Relaxed crystal structures

NaPd2H2 (I4/mmm), relaxed in r2SCAN:
{"group": "I4/mmm", "cell": {"a": 3.821, "c": 9.417}, "sites": [["Na", "2a", 0, 0, 0], ["Pd", "4d", 0, 0.5, 0.25], ["H", "4e", 0, 0, 0.2578]]}

SmPd2Ge2 (I4/mmm), relaxed in r2SCAN:
{"group": "I4/mmm", "cell": {"a": 4.272, "c": 10.171}, "sites": [["Sm", "2a", 0, 0, 0], ["Pd", "4d", 0, 0.5, 0.25], ["Ge", "4e", 0, 0, 0.3793]]}

TbPd2Ge2 (I4/mmm), relaxed in r2SCAN:
{"group": "I4/mmm", "cell": {"a": 4.241, "c": 10.127}, "sites": [["Tb", "2a", 0, 0, 0], ["Pd", "4d", 0, 0.5, 0.25], ["Ge", "4e", 0, 0, 0.3803]]}

NdPd2As2 (I4/mmm), relaxed in r2SCAN:
{"group": "I4/mmm", "cell": {"a": 4.268, "c": 10.46}, "sites": [["Nd", "2a", 0, 0, 0], ["Pd", "4d", 0, 0.5, 0.25], ["As", "4e", 0, 0, 0.3809]]}

CaPd2P2 (I4/mmm), relaxed in r2SCAN:
{"group": "I4/mmm", "cell": {"a": 4.148, "c": 9.691}, "sites": [["Ca", "2a", 0, 0, 0], ["Pd", "4d", 0, 0.5, 0.25], ["P", "4e", 0, 0, 0.388]]}
